Relaxed structures: amorphous SiO2/HfO2 with an oxide layer of 75% Dy and 25% Ho

Each slab has the added oxide between SiO2 below and HfO2 above. Learned potentials melted, quenched and relaxed it. DFT then relaxed only its middle, for up to 12 steps.

A slab (Dy6Hf24Ho2O108Si24), relaxed in r2SCAN:
164
Lattice="10.5 0 0 0 10.5 0 0 0 29" pbc="T T F"
O 2.17 0.05 5.316
O 4.675 0.869 5.342
O 9.89 1.242 5.276
O 7.197 1.579 5.519
O 4.207 8.718 5.678
O 5.341 3.475 5.797
Si 3.661 10.243 5.946
Si 0.76 0.581 5.969
Si 5.706 1.906 6.061
O 4.379 6.017 6.056
O 2.787 3.875 6.158
Si 8.631 1.666 6.269
Si 4.265 4.461 6.511
Si 4.683 7.5 6.668
O 0.191 9.733 6.676
O 0.354 4.46 6.827
O 1.183 1.843 6.894
O 8.65 3.185 6.858
O 6.298 7.531 6.93
Si 1.56 3.396 7.106
O 8.454 5.859 7.233
O 8.646 0.603 7.511
Si 9.352 4.511 7.462
O 3.704 10.429 7.571
O 5.608 1.663 7.678
Si 7.62 7.162 7.817
O 8.622 8.437 7.814
Si 9.533 9.768 7.818
O 3.813 7.754 8.024
O 4.452 4.374 8.135
Si 4.726 0.668 8.602
O 2.054 3.38 8.651
O 9.582 4.357 9.058
O 2.536 5.856 9.134
Si 3.179 4.403 9.163
O 7.207 6.832 9.325
O 10.206 9.96 9.293
O 5.59 10.036 9.368
Si 3.387 7.184 9.487
O 4.087 1.613 9.727
O 0.006 2.015 9.932
Si 9.51 3.26 10.246
O 4.748 6.83 10.265
Si 0.084 0.486 10.505
O 8.023 2.623 10.481
O 2.443 7.925 10.573
O 3.643 4.006 10.671
Si 6.321 6.933 10.672
O 1.645 0.206 10.982
Si 4.246 2.557 11.01
Si 5.736 9.841 10.976
O 6.53 8.473 11.277
O 6.632 0.527 11.61
O 5.711 2.898 11.609
O 9.934 4.008 11.608
O 4.244 9.911 11.633
Si 7.168 2.078 11.742
O 6.654 5.851 11.745
O 9.591 0.408 11.768
O 1.54 5.708 11.831
Si 2.854 0.22 12.028
Si 1.731 7.348 11.963
O 3.439 1.786 12.172
O 0.375 8.138 12.196
Si 0.447 4.778 12.623
Dy 9.191 9.11 13.033
O 7.762 2.291 13.187
Dy 5.343 4.864 13.157
O 2.758 7.566 13.232
O 1.059 3.531 13.484
O 10.167 5.806 13.595
O 2.632 10.462 13.585
Ho 9.893 1.895 13.871
Dy 4.572 1.031 14.32
O 10.241 10.35 14.299
O 6.91 4.83 14.421
O 4.637 3.128 14.51
O 4.886 6.583 14.474
O 7.566 8.757 14.616
Si 3.392 7.145 14.702
O 2.445 5.888 15.239
O 6.388 0.596 15.448
Hf 0.362 6.325 15.377
Ho 2.034 3.401 15.506
O 8.743 2.101 15.648
Dy 1.598 10.141 15.553
Dy 6.828 3.065 15.679
Dy 6.907 6.546 15.723
O 0.763 1.726 15.82
O 3.412 8.373 15.772
O 0.553 8.279 15.903
Si 7.14 9.709 15.874
O 3.459 1.08 16.11
O 0.243 4.556 16.158
O 9.05 6.799 16.205
O 6.083 8.8 16.736
O 7.684 4.67 16.834
O 8.482 9.914 16.842
Hf 9.536 1.378 17.257
Hf 9.798 8.354 17.525
O 5.336 3.226 17.63
O 2.772 3.359 17.602
O 5.543 6.335 17.605
O 0.422 10.224 17.686
Hf 9.32 5.051 17.814
O 0.392 6.538 17.807
Hf 4.405 8.326 17.768
Hf 3.946 1.581 18.021
O 10.202 3.151 18.058
O 7.829 1.925 18.223
Hf 4.012 4.957 18.211
O 3.072 6.835 18.248
O 3.257 9.913 18.299
O 8.302 7.325 18.545
O 2.477 1.577 19.34
Hf 6.65 3.026 19.262
Hf 1.194 3.161 19.343
O 7.754 4.772 19.355
Hf 6.717 6.549 19.395
Hf 1.467 10.298 19.436
Hf 1.447 6.502 19.471
O 5.228 1.536 19.622
O 2.496 4.771 19.58
O 5.306 8.116 19.603
O 0.506 8.414 19.613
O 0.087 1.294 19.749
O 5.227 4.861 19.748
O 0.009 4.971 19.746
O 3.484 3.105 21.34
O 8.735 3.099 21.336
O 3.477 6.614 21.344
O 8.729 6.609 21.337
O 3.475 10.112 21.341
O 8.725 10.11 21.334
O 0.762 3.107 21.528
O 6.012 3.107 21.528
O 0.755 6.609 21.535
O 6.004 6.61 21.538
O 0.753 10.11 21.535
O 6.003 10.108 21.536
Hf 4.891 1.359 21.823
Hf 10.141 1.359 21.82
Hf 4.895 4.856 21.824
Hf 10.146 4.854 21.819
Hf 4.888 8.36 21.829
Hf 10.14 8.36 21.821
Hf 2.228 3.107 22.922
Hf 7.479 3.104 22.919
Hf 2.226 6.609 22.926
Hf 7.479 6.607 22.921
Hf 2.224 10.11 22.925
Hf 7.476 10.107 22.921
O 1.076 1.362 23.35
O 3.519 1.359 23.297
O 6.329 1.36 23.349
O 8.769 1.354 23.294
O 1.082 4.856 23.348
O 3.522 4.858 23.293
O 6.334 4.855 23.349
O 8.773 4.853 23.287
O 1.077 8.359 23.348
O 3.517 8.364 23.301
O 8.769 8.359 23.291
O 6.329 8.358 23.351

A slab (Dy6Hf24Ho2O108Si24), relaxed in r2SCAN:
164
Lattice="10.5 0 0 0 10.5 0 0 0 29" pbc="T T F"
O 2.688 8.373 5.092
O 5.634 8.903 5.132
O 8.114 7.74 5.189
O 8.917 5.226 5.424
O 0.233 7.231 5.414
O 9.83 2.774 5.637
O 7.098 3.295 5.841
O 2.514 5.866 5.762
Si 4.132 8.754 5.794
O 1.936 1.716 5.912
Si 9.237 6.753 5.852
Si 1.753 7.309 5.939
Si 7.04 8.724 5.936
O 4.581 2.198 6.102
Si 8.638 3.799 6.138
O 4.945 4.82 6.083
O 7.721 10.191 6.155
O 3.812 10.216 6.402
O 10.269 0.332 6.508
Si 0.407 1.832 6.464
Si 5.612 3.394 6.506
Si 3.354 1.25 6.613
Si 3.883 5.871 6.657
O 4.424 7.41 6.682
Si 8.854 0.055 7.268
O 9.16 6.843 7.475
O 6.888 8.104 7.458
O 1.863 7.658 7.559
O 8.757 3.938 7.764
O 0.353 2.418 8.002
O 8.46 1.379 8.118
O 5.71 3.415 8.11
O 3.043 1.366 8.182
O 3.432 5.638 8.212
Si 8.254 7.881 8.329
O 9.001 9.326 8.312
Si 9.342 2.672 8.596
Si 2.546 6.866 8.837
O 3.582 7.93 9.497
Si 5.391 3.48 9.717
Si 3.222 1.32 9.764
O 1.524 6.177 9.867
O 8.006 7.495 9.882
O 4.019 2.65 10.141
O 9.494 2.823 10.197
O 3.989 10.476 10.24
O 6.591 2.592 10.323
O 5.223 4.943 10.325
O 1.767 1.212 10.473
O 5.945 8.944 10.504
Si 4.304 8.935 10.556
Si 7.224 8.162 11.158
Si 0.93 6.229 11.376
O 10.376 4.979 11.589
Dy 7.452 1.377 11.666
Si 9.92 3.438 11.65
O 0.418 7.686 11.709
O 10.182 0.29 11.836
Si 1.137 1.056 11.944
O 8.13 9.342 11.908
Ho 4.598 5.986 12.042
O 3.8 8.329 11.963
O 0.753 2.653 12.311
O 6.687 7.144 12.256
O 2.144 5.928 12.475
O 8.666 3.051 12.559
O 2.021 0.258 13.005
O 3.848 3.738 13.034
Si 9.299 9.934 12.956
O 6.224 4.752 13.132
Dy 1.858 8.556 13.052
O 6.203 2.124 13.297
Si 5.349 3.484 13.552
O 8.488 0.574 13.751
Dy 1.892 4.226 13.851
O 10.187 9.064 13.963
O 4.593 6.665 14.166
Dy 6.903 6.438 14.378
O 9.303 6.388 14.459
Dy 8.167 2.486 14.666
O 10.267 3.793 14.807
O 5.299 3.556 15.22
O 2.233 8.345 15.271
Si 9.527 5.098 15.414
O 4.032 1.256 15.72
O 7.966 4.613 15.695
O 2.343 5.274 15.697
O 7.647 8.238 15.654
Hf 3.708 6.882 15.863
Ho 9.773 8.025 15.901
O 6.663 1.425 16.122
Si 5.229 2.222 16.114
Hf 2.941 10.131 16.076
O 1.28 0.711 16.4
O 4.609 8.811 16.444
O 5.66 6.375 16.58
O 10.312 5.762 16.686
Hf 6.46 8.178 17.248
O 5.347 2.812 17.667
Dy 6.867 4.798 17.764
Hf 1.538 5.011 17.766
O 3.07 6.429 17.846
O 2.79 3.186 17.877
O 8.09 2.873 17.956
O 7.803 6.74 17.994
O 7.526 9.948 18.02
O 2.907 10.287 18.043
Hf 1.565 1.526 18.195
O 9.961 8.518 18.189
Hf 6.832 1.312 18.251
O 0.37 3.321 18.298
O 5.291 8.234 19.08
O 10.422 0.978 19.214
O 0.56 5.993 19.161
O 5.315 4.878 19.336
O 5.278 1.025 19.443
Hf 4.067 3.143 19.432
Hf 9.264 6.651 19.405
Hf 9.125 9.871 19.357
Hf 9.352 2.911 19.488
Hf 4.068 6.528 19.549
Hf 4.091 9.828 19.568
O 8.388 4.762 19.82
O 8.03 1.274 19.959
O 2.76 1.452 19.965
O 2.855 4.765 19.979
O 2.911 8.246 20.071
O 8.217 8.276 20.124
O 4.035 3.035 21.634
O 9.286 3.028 21.636
O 4.041 6.528 21.634
O 9.29 6.53 21.633
O 4.04 10.026 21.636
O 9.289 10.027 21.635
O 1.51 3.028 21.831
O 6.76 3.029 21.83
O 1.516 6.531 21.825
O 6.765 6.53 21.833
O 1.513 10.029 21.831
O 6.763 10.028 21.827
Hf 2.626 1.279 22.12
Hf 7.877 1.279 22.12
Hf 2.629 4.78 22.118
Hf 7.877 4.779 22.119
Hf 2.632 8.28 22.119
Hf 7.881 8.279 22.12
Hf 0.04 3.028 23.219
Hf 5.289 3.029 23.217
Hf 0.047 6.529 23.215
Hf 5.294 6.529 23.219
Hf 0.044 10.027 23.219
Hf 5.297 10.027 23.218
O 1.19 1.278 23.647
O 4 1.285 23.588
O 6.44 1.277 23.643
O 9.249 1.28 23.592
O 1.19 4.779 23.641
O 3.997 4.782 23.594
O 6.439 4.778 23.644
O 9.25 4.782 23.59
O 1.196 8.277 23.642
O 4.005 8.278 23.593
O 6.446 8.28 23.645
O 9.256 8.28 23.593

A slab (Dy6Hf24Ho2O108Si24), relaxed in r2SCAN:
164
Lattice="10.5 0 0 0 10.5 0 0 0 29" pbc="T T F"
O 8.064 9.692 5.067
O 6.904 7.275 5.309
O 8.141 2.042 5.508
O 1.685 6.778 5.578
O 9.667 7.594 5.583
O 1.143 9.414 5.572
O 4.306 6.373 5.705
Si 8.178 8.204 5.772
O 1.596 1.596 5.886
O 2.412 4.269 5.946
Si 8.206 0.493 6.062
Si 0.683 7.931 6.106
Si 2.838 5.842 6.232
O 10.346 3.455 6.261
Si 5.647 7.048 6.361
Si 0.858 0.258 6.454
Si 1.409 3.101 6.519
O 9.749 0.4 6.576
Si 8.802 3.103 6.585
O 8.108 4.556 6.76
O 5.395 8.51 7.09
O 6.993 0.261 7.157
O 7.948 8.412 7.393
O 6.148 6.028 7.509
O 0.767 7.976 7.736
O 2.857 6.079 7.826
Si 6.639 9.309 7.825
O 8.52 2.298 7.982
O 1.36 10.481 7.977
O 1.627 2.932 8.106
Si 7.375 5.182 8.077
Si 0.899 9.18 8.827
O 3.967 2.245 9.037
O 6.852 3.969 9.011
O 8.262 6.044 9.162
Si 7.65 2.573 9.306
Si 2.463 2.737 9.434
Si 3.131 5.701 9.412
O 6.19 9.391 9.354
O 6.443 1.565 9.582
O 2.337 9.112 9.62
O 10.178 9.229 9.816
O 4.682 5.546 9.882
O 2.49 4.308 9.982
Si 5.012 1.916 10.224
O 2.476 6.756 10.434
O 8.557 2.515 10.634
O 1.996 2.002 10.753
Si 8.202 5.964 10.787
Si 5.576 9.636 10.834
Si 2.84 8.267 10.864
O 4.682 0.536 11.033
O 5 3.221 11.239
O 4.425 8.5 11.158
Si 5.217 4.899 11.299
O 9.277 4.859 11.391
O 6.765 5.406 11.374
O 8.579 7.24 11.681
Dy 10.217 8.782 11.866
O 6.774 9.629 11.858
Si 9.006 3.325 11.961
O 1.982 8.683 12.183
Dy 2.345 3.38 12.365
O 10.412 2.708 12.549
O 4.376 5.274 12.623
O 1.25 5.133 12.782
O 9.906 0.121 12.867
O 8.032 3.547 13.2
Si 0.113 1.388 13.551
O 1.789 1.444 13.631
Dy 8.448 5.623 13.739
Ho 7.276 8.95 13.723
Dy 3.016 10.027 13.699
O 6.756 6.865 14.035
O 9.684 7.916 14.028
O 4.876 8.944 14.177
Si 1.309 5.434 14.328
Dy 4.752 6.654 14.472
O 1.712 6.994 14.64
O 10.328 5.218 14.996
Si 0.467 8.043 15.034
O 1.255 9.452 14.975
O 6.952 0.027 15.143
O 10.127 1.578 15.087
O 2.429 4.495 15.058
O 3.57 0.284 15.732
O 7.855 5.021 16.008
O 5.018 4.812 16.054
Hf 5.276 9.843 16.182
Dy 1.379 0.723 16.409
O 5.359 7.838 16.391
Ho 8.347 1.167 16.52
O 10.432 7.543 16.499
Si 6.467 4.697 16.803
Hf 3.022 4.416 17.012
Hf 9.82 5.282 16.974
O 9.868 10.323 17.11
O 9.79 3.3 17.427
O 2.296 2.554 17.54
O 6.589 3.216 17.513
O 1.222 5.274 17.629
O 6.786 10.366 17.584
O 3.349 6.343 17.675
O 6.398 5.876 17.978
O 1.627 9.699 18.095
Hf 10.312 8.674 18.218
Hf 4.909 7.411 18.291
O 4.458 9.385 18.258
O 9.134 6.496 18.457
O 8.376 1.527 19.047
O 3.338 4.32 19.187
Hf 9.894 2.837 19.327
O 8.869 9.118 19.425
Hf 7.115 9.883 19.441
Hf 6.805 2.78 19.51
Hf 2.117 6.057 19.451
Hf 2.485 2.512 19.611
Hf 7.583 6.006 19.632
Hf 2.87 9.512 19.582
O 8.447 4.163 19.738
O 0.937 7.803 19.822
O 6.375 7.88 19.814
O 3.452 0.892 19.858
O 0.718 1.413 19.914
O 3.543 7.569 19.868
O 0.813 4.307 20.039
O 6.045 1.02 20.101
O 6.031 4.548 20.109
O 2.032 2.71 21.666
O 7.287 2.706 21.674
O 2.036 6.205 21.666
O 7.287 6.2 21.671
O 2.032 9.703 21.666
O 7.281 9.709 21.673
O 4.757 2.706 21.86
O 10.008 2.71 21.87
O 4.76 6.206 21.868
O 10.008 6.209 21.863
O 4.755 9.708 21.868
O 10.001 9.706 21.858
Hf 0.617 0.956 22.146
Hf 0.621 7.959 22.148
Hf 5.872 0.958 22.157
Hf 0.623 4.46 22.151
Hf 5.874 4.455 22.154
Hf 5.87 7.957 22.154
Hf 3.284 2.705 23.25
Hf 8.535 2.707 23.261
Hf 3.284 6.205 23.254
Hf 8.537 6.206 23.256
Hf 3.281 9.706 23.253
Hf 8.535 9.705 23.255
O 1.985 0.956 23.619
O 7.238 0.96 23.634
O 1.986 4.461 23.629
O 7.238 4.456 23.632
O 1.988 7.958 23.623
O 7.241 7.955 23.625
O 4.426 0.96 23.678
O 9.68 0.951 23.674
O 4.428 4.452 23.673
O 9.682 4.461 23.679
O 4.429 7.955 23.679
O 9.683 7.958 23.676

A slab (Dy6Hf24Ho2O108Si24), relaxed in r2SCAN:
164
Lattice="10.5 0 0 0 10.5 0 0 0 29" pbc="T T F"
O 3.106 8.949 5.086
O 0.48 10.253 5.115
O 5.95 8.423 5.237
O 4.925 0.256 5.566
O 8.492 9.428 5.673
O 8.967 1.576 5.815
Si 4.584 9.181 5.764
Si 1.683 9.349 5.809
O 7.892 6.78 5.912
Si 9.61 0.079 5.993
Si 7.364 8.308 6.081
O 0.907 7.991 6.202
O 6.48 2.259 6.329
O 8.209 4.13 6.505
O 10.202 5.732 6.625
Si 8.014 2.541 6.737
Si 5.309 1.259 6.77
Si 8.597 5.654 6.856
O 3.987 2.076 7.139
O 2.145 10.183 7.121
Si 0.682 6.831 7.28
O 4.511 8.769 7.358
O 10.131 0.107 7.551
O 2.105 6.207 7.652
O 7.072 8.589 7.664
O 5.833 0.377 8.033
Si 1.116 0.447 8.114
O 1.533 2.036 8.099
O 8.243 2.182 8.309
Si 3.064 2.583 8.337
Si 5.747 9.278 8.303
O 3.358 4.165 8.405
O 8.265 6.064 8.406
O 0.012 7.313 8.685
Si 2.675 5.5 8.972
Si 9.178 6.866 9.53
O 1.235 10.267 9.576
O 3.495 1.938 9.761
O 3.805 6.306 9.821
Si 8.498 2.254 9.879
O 1.432 5.151 9.922
O 5.461 9.077 9.877
O 8.444 8.096 10.232
O 9.601 1.102 10.324
O 8.987 3.722 10.309
Si 0.433 0.365 10.833
O 7.174 1.95 10.79
O 9.735 5.894 10.768
Si 3.187 1.536 11.281
Si 4.778 9.273 11.343
Si 0.963 5.75 11.376
Si 3.762 6.546 11.432
O 1.522 1.353 11.535
O 4.058 0.204 11.555
O 3.618 8.165 11.638
O 0.894 7.367 11.722
Si 9.186 4.416 11.812
O 0.02 9.792 11.964
O 2.556 5.665 12.062
Dy 8.078 9.046 12.075
O 0.313 4.514 12.328
Si 7.481 2.043 12.411
O 3.349 2.693 12.355
O 4.995 6.115 12.376
O 5.916 8.918 12.437
O 8.882 2.877 12.642
O 8.282 5.328 12.801
Si 0.508 8.448 12.837
O 7.641 0.528 12.945
O 6.218 2.625 13.267
Dy 4.531 4.198 13.405
O 9.53 8.109 13.453
Dy 1.291 2.631 13.582
O 1.625 8.617 13.96
Dy 4.944 7.723 14.205
O 2.529 4.159 14.479
O 2.236 1.01 14.552
Dy 8.976 6.284 14.565
O 4.562 9.958 14.703
Ho 6.332 0.967 14.839
O 6.979 7.267 15.012
O 4.97 5.489 15.078
Si 3.422 0.409 15.444
O 8.394 0.795 15.542
O 0.042 3.478 15.567
O 0.626 6.476 15.681
O 4.442 1.638 15.862
O 3.466 7.696 16.003
Hf 1.508 8.303 15.974
O 6.714 2.779 16.148
Hf 1.58 4.657 16.098
O 0.078 9.696 16.091
O 8.217 5.03 16.218
Hf 6.349 5.826 16.363
Hf 8.696 2.971 16.538
Si 9.266 10.444 16.616
O 2.785 10.14 16.773
O 2.895 3.43 17.191
Hf 5.011 2.726 17.492
O 8.503 9.311 17.497
O 9.569 1.247 17.575
O 5.598 7.114 17.709
O 5.362 9.886 17.773
O 5.544 4.616 17.877
Hf 4.04 8.417 17.863
O 1.721 5.346 18.083
O 1.859 8.256 18.18
O 8.996 3.647 18.383
O 6.422 1.92 18.703
Ho 1.915 0.102 19.015
O 3.761 1.801 18.961
Hf 2.28 3.48 19.102
O 0.953 2.024 19.349
O 7.599 6.948 19.268
Hf 8.762 8.645 19.303
Hf 5.476 0.383 19.449
Hf 5.495 5.887 19.45
O 10.185 7.116 19.361
Hf 8.946 5.394 19.502
Hf 1.702 6.65 19.518
O 3.768 7.065 19.468
Dy 9.347 1.746 19.647
O 3.722 9.746 19.89
O 10.392 9.914 19.869
O 3.751 4.525 20
O 7.258 9.865 20.011
O 7.151 4.623 20.076
O 0.369 4.651 20.052
O 1.952 0.625 21.607
O 5.453 0.625 21.61
O 8.953 0.626 21.61
O 1.954 5.877 21.616
O 5.453 5.873 21.613
O 8.956 5.877 21.613
O 1.956 3.35 21.805
O 5.455 3.346 21.807
O 8.956 3.35 21.81
O 1.956 8.598 21.808
O 5.456 8.596 21.805
O 8.954 8.598 21.807
Hf 0.205 4.465 22.098
Hf 3.706 4.464 22.096
Hf 7.206 4.462 22.095
Hf 0.204 9.713 22.091
Hf 3.707 9.711 22.09
Hf 7.206 9.713 22.093
Hf 1.955 1.875 23.193
Hf 5.455 1.874 23.196
Hf 8.955 1.875 23.196
Hf 1.954 7.127 23.201
Hf 5.455 7.126 23.197
Hf 8.954 7.126 23.198
O 0.205 0.58 23.563
O 3.705 0.579 23.561
O 7.206 0.579 23.567
O 0.208 3.02 23.62
O 3.705 3.021 23.621
O 7.204 3.02 23.622
O 0.204 5.831 23.572
O 3.706 5.83 23.569
O 7.205 5.83 23.566
O 0.204 8.274 23.62
O 3.706 8.272 23.621
O 7.203 8.271 23.621

A slab (Dy6Hf24Ho2O108Si24), relaxed in r2SCAN:
164
Lattice="10.5 0 0 0 10.5 0 0 0 29" pbc="T T F"
O 5.563 3.87 5.225
O 8.309 4.967 5.239
O 2.836 3.386 5.459
O 0.028 6.51 5.498
O 0.514 9.245 5.614
O 0.252 3.848 5.722
O 1.137 1.319 5.916
Si 7.028 4.199 5.926
Si 9.777 5.136 5.96
O 6.629 0.207 6.119
O 9.182 0.542 6.138
O 7.637 2.713 6.135
Si 4.324 3.213 6.101
O 4.456 1.588 6.229
Si 1.472 2.885 6.195
Si 0.607 7.782 6.328
O 4.326 9.26 6.278
Si 0.201 0.11 6.449
Si 7.81 1.194 6.634
O 2.194 7.564 6.646
Si 5.103 0.162 6.671
O 6.644 5.121 7.222
Si 3.623 8.075 7.217
O 4.559 6.758 7.431
O 4.365 4.037 7.523
O 9.522 5.233 7.548
O 10.154 7.907 7.652
O 1.792 2.909 7.787
Si 5.218 5.362 7.99
O 0.399 10.289 8.071
O 7.838 1.337 8.236
O 5.194 0.178 8.278
O 3.38 8.829 8.643
Si 10.381 8.952 8.884
Si 9.477 4.832 9.095
O 8.335 3.721 9.338
Si 1.654 3.28 9.354
O 0.376 4.201 9.5
O 5.586 5.522 9.517
Si 4.249 9.949 9.454
Si 7.897 2.188 9.643
O 9.001 9.328 9.579
O 0.803 8.119 9.901
O 2.872 4.162 10.024
O 9.418 6.138 10.065
O 3.002 0.142 10.25
O 1.365 2.039 10.328
O 8.983 1.345 10.487
O 5.326 9.47 10.563
O 6.635 2.368 10.7
Si 0.091 6.954 10.847
Si 9.108 10.296 10.877
Si 1.722 0.702 11.127
Si 5.667 5.934 11.061
O 1.48 6.16 11.173
Si 2.742 5.17 11.298
O 0.262 10.286 11.311
O 6.514 7.289 11.357
O 4.096 6.044 11.51
Si 6.369 8.925 11.698
O 7.803 9.752 11.674
O 6.426 4.772 11.86
Si 6.794 3.193 12.136
O 10.077 7.694 12.161
O 8.362 3.09 12.562
O 2.154 0.71 12.655
O 2.421 4.355 12.677
Ho 1.29 8.644 12.996
O 5.88 8.905 13.204
O 10.304 4.733 13.268
O 5.859 2.774 13.4
Si 1.33 5.007 13.783
Si 9.086 3.802 13.858
O 1.439 6.604 14.04
Dy 2.85 2.175 14.324
Dy 7.138 7.04 14.29
O 7.891 4.76 14.451
O 8.002 10.244 14.662
O 0.623 9.341 14.777
O 3.763 0.317 14.922
O 9.703 2.791 14.93
O 1.698 4.103 15.047
Dy 5.964 10.31 15.101
O 5.515 5.733 15.191
Hf 6.171 3.765 15.25
Dy 9.541 0.632 15.667
O 1.382 1.351 15.713
O 3.217 8.171 15.687
O 6.119 8.207 15.716
O 4.393 2.955 15.819
O 8.644 7.405 15.827
Dy 0.315 7.193 15.983
Hf 2.279 9.991 15.974
O 7.276 2.367 16.175
Hf 4.499 6.988 16.549
Dy 0.626 3.401 16.869
O 3.498 5.269 17.231
O 1.075 8.694 17.24
Hf 7.569 8.387 17.316
O 6.279 10.164 17.366
O 9.276 4.471 17.51
O 0.887 5.704 17.526
O 9.084 9.793 17.482
O 6.178 4.247 17.557
O 9.72 1.852 17.811
Hf 4.239 3.498 17.773
O 2.719 10.483 17.854
Hf 7.929 3.107 17.959
O 5.826 7.434 18.001
O 2.349 2.806 18.264
O 8.292 7.011 18.65
O 3.348 7.347 18.604
O 4.688 1.865 18.985
Hf 1.955 8.671 18.959
Hf 9.291 0.355 19.145
Hf 2.35 5.638 19.076
Hf 9.727 5.714 19.144
Hf 5.989 0.253 19.21
Ho 6.251 5.806 19.238
O 7.58 1.609 19.251
Hf 2.825 1.153 19.384
O 0.83 7.157 19.599
O 7.945 4.482 19.71
O 4.199 4.64 19.653
O 7.679 9.631 19.727
O 0.782 10.256 19.723
O 0.755 4.457 19.807
O 4.127 9.932 19.802
O 2.488 0.541 21.383
O 5.993 0.538 21.382
O 9.491 0.542 21.384
O 2.497 5.791 21.396
O 5.996 5.79 21.396
O 9.499 5.795 21.403
O 2.492 3.264 21.588
O 5.995 3.263 21.585
O 9.494 3.267 21.591
O 2.497 8.511 21.58
O 5.995 8.509 21.581
O 9.496 8.514 21.589
Hf 0.745 4.382 21.884
Hf 4.244 4.379 21.877
Hf 7.744 4.381 21.882
Hf 0.746 9.629 21.865
Hf 4.245 9.627 21.863
Hf 7.744 9.627 21.867
Hf 2.491 1.789 22.971
Hf 5.993 1.789 22.97
Hf 9.492 1.789 22.972
Hf 2.498 7.045 22.978
Hf 5.995 7.043 22.979
Hf 9.498 7.046 22.985
O 0.74 0.494 23.34
O 4.243 0.496 23.334
O 7.741 0.494 23.339
O 0.742 2.936 23.406
O 4.242 2.937 23.4
O 7.741 2.936 23.404
O 0.753 5.748 23.36
O 4.248 5.748 23.351
O 7.746 5.748 23.357
O 0.749 8.192 23.399
O 4.246 8.193 23.399
O 7.744 8.191 23.4

A slab (Dy6Hf24Ho2O108Si24), relaxed in r2SCAN:
164
Lattice="10.5 0 0 0 10.5 0 0 0 29" pbc="T T F"
O 8.124 0.929 5.163
O 7.974 6.078 5.307
O 0.269 1.223 5.435
O 9.106 3.44 5.363
O 7.489 8.835 5.38
O 5.513 0.102 5.476
Si 9.298 1.867 5.801
Si 7.098 10.354 5.824
O 2.879 0.58 5.975
O 4.642 2.486 6.067
Si 8.251 4.642 6.085
O 5.643 7.14 6.1
Si 7.268 7.373 6.06
O 1.047 9.253 6.239
O 6.774 4.021 6.285
O 4.247 4.987 6.322
Si 1.318 0.357 6.355
Si 4.408 0.924 6.359
O 2.831 7.26 6.419
Si 4.265 6.544 6.742
Si 5.257 3.793 6.754
Si 1.547 7.996 7.146
O 7.22 0.104 7.436
O 9.171 1.807 7.421
O 0.276 7.023 7.428
O 9.016 5.047 7.474
O 8.074 7.434 7.494
O 4.71 0.629 7.949
O 1.049 0.831 7.892
Si 9.333 6.546 8.048
O 5.75 8.758 8.253
O 5.366 3.629 8.366
O 4.401 6.579 8.364
Si 6.03 10.327 8.49
Si 10.263 1.562 8.573
O 2.059 8.61 8.553
O 2.837 3.448 8.926
O 0.248 2.93 9.274
Si 5.347 7.569 9.277
O 9.575 0.475 9.52
Si 4.315 3.589 9.581
O 9.26 6.643 9.659
O 6.347 0.408 9.946
Si 1.661 3.021 10.047
Si 2.659 8.249 10.022
O 6.644 7.038 10.087
O 4.266 8.222 10.28
O 4.481 2.24 10.444
O 2.148 6.764 10.458
O 4.183 4.886 10.587
Si 8.156 7.31 10.692
O 8.422 8.924 10.735
O 1.777 1.593 10.866
Si 9.183 10.338 10.929
Si 5.717 1.418 11.07
O 1.641 4.304 11.094
O 2.248 9.363 11.111
Si 2.814 5.489 11.263
O 6.654 2.633 11.576
Si 1.565 0.239 11.767
O 8.33 0.854 11.788
O 0.034 10.161 11.785
O 9.183 3.464 11.986
O 5.175 0.434 12.228
O 8.439 6.724 12.156
Si 8.092 2.373 12.328
Dy 10.219 5.185 12.745
O 2.948 5.931 12.787
O 2.058 0.174 13.268
Dy 2.143 8.363 13.547
Si 5.579 10.133 13.562
O 0.259 7.345 13.678
O 4.528 8.849 13.737
O 7.106 9.659 13.695
O 7.819 2.164 13.906
O 1.184 4.079 13.982
Ho 8.726 8.116 14.007
O 5.933 6.575 14.386
O 9.144 4.777 14.704
Ho 3.122 4.881 14.834
O 5.477 0.601 14.875
Si 4.915 7.669 14.942
O 9.254 9.999 15.077
O 3.4 7.038 15.193
Hf 7.649 0.77 15.272
Dy 7.093 5.125 15.455
O 1.952 9.313 15.531
Hf 0.171 3.908 15.655
O 5.106 4.054 15.703
O 8.257 7.197 15.91
Dy 0.469 0.351 16.035
O 1.664 2.409 16.039
O 5.366 8.592 16.148
Dy 3.91 10.221 16.241
O 9.419 2.045 16.252
O 1.464 5.355 16.254
O 6.977 2.224 16.523
Dy 1.559 7.487 16.98
Hf 5.373 3.046 17.483
O 7.555 9.953 17.457
O 3.923 1.589 17.55
Hf 8.616 8.156 17.58
O 10.458 9.213 17.59
O 7.082 4.492 17.7
O 3.227 8.803 17.697
O 3.564 4.15 17.761
Hf 2.143 2.63 17.906
O 10.461 3.732 17.881
Hf 8.48 2.674 18.001
O 10.153 6.68 18.153
O 1.205 0.956 18.267
O 7.499 7.174 18.817
O 6.639 1.904 18.893
O 2.263 6.647 19.038
O 9.097 1.208 19.168
Hf 7.14 0.038 19.34
Hf 0.07 5.18 19.292
Hf 3.55 5.176 19.447
O 4.944 6.643 19.393
Hf 3.687 8.338 19.445
Hf 0.113 10.226 19.39
Hf 6.833 5.522 19.454
O 1.804 3.975 19.803
O 5.303 4.08 19.819
O 8.741 4.355 19.789
O 5.383 9.421 19.837
O 8.812 9.271 19.864
O 1.813 9.201 19.969
O 0.069 0.052 21.541
O 3.569 0.059 21.537
O 7.069 0.059 21.539
O 0.073 5.302 21.544
O 3.57 5.31 21.542
O 7.068 5.311 21.544
O 0.071 2.776 21.735
O 3.57 2.784 21.738
O 7.073 2.785 21.732
O 0.069 8.026 21.726
O 3.57 8.033 21.739
O 7.069 8.033 21.738
Hf 1.82 3.897 22.027
Hf 5.321 3.902 22.023
Hf 8.823 3.9 22.026
Hf 1.818 9.146 22.019
Hf 5.319 9.15 22.025
Hf 8.82 9.148 22.02
Hf 0.069 1.308 23.126
Hf 3.568 1.311 23.123
Hf 7.07 1.315 23.122
Hf 0.07 6.563 23.124
Hf 3.569 6.561 23.128
Hf 7.069 6.565 23.129
O 1.818 0.016 23.491
O 5.317 0.021 23.494
O 8.818 0.018 23.492
O 5.322 2.462 23.547
O 1.822 5.269 23.498
O 5.318 5.271 23.497
O 8.82 5.271 23.497
O 1.814 7.711 23.55
O 8.823 7.713 23.548
O 1.817 2.458 23.555
O 8.82 2.461 23.552
O 5.32 7.713 23.556
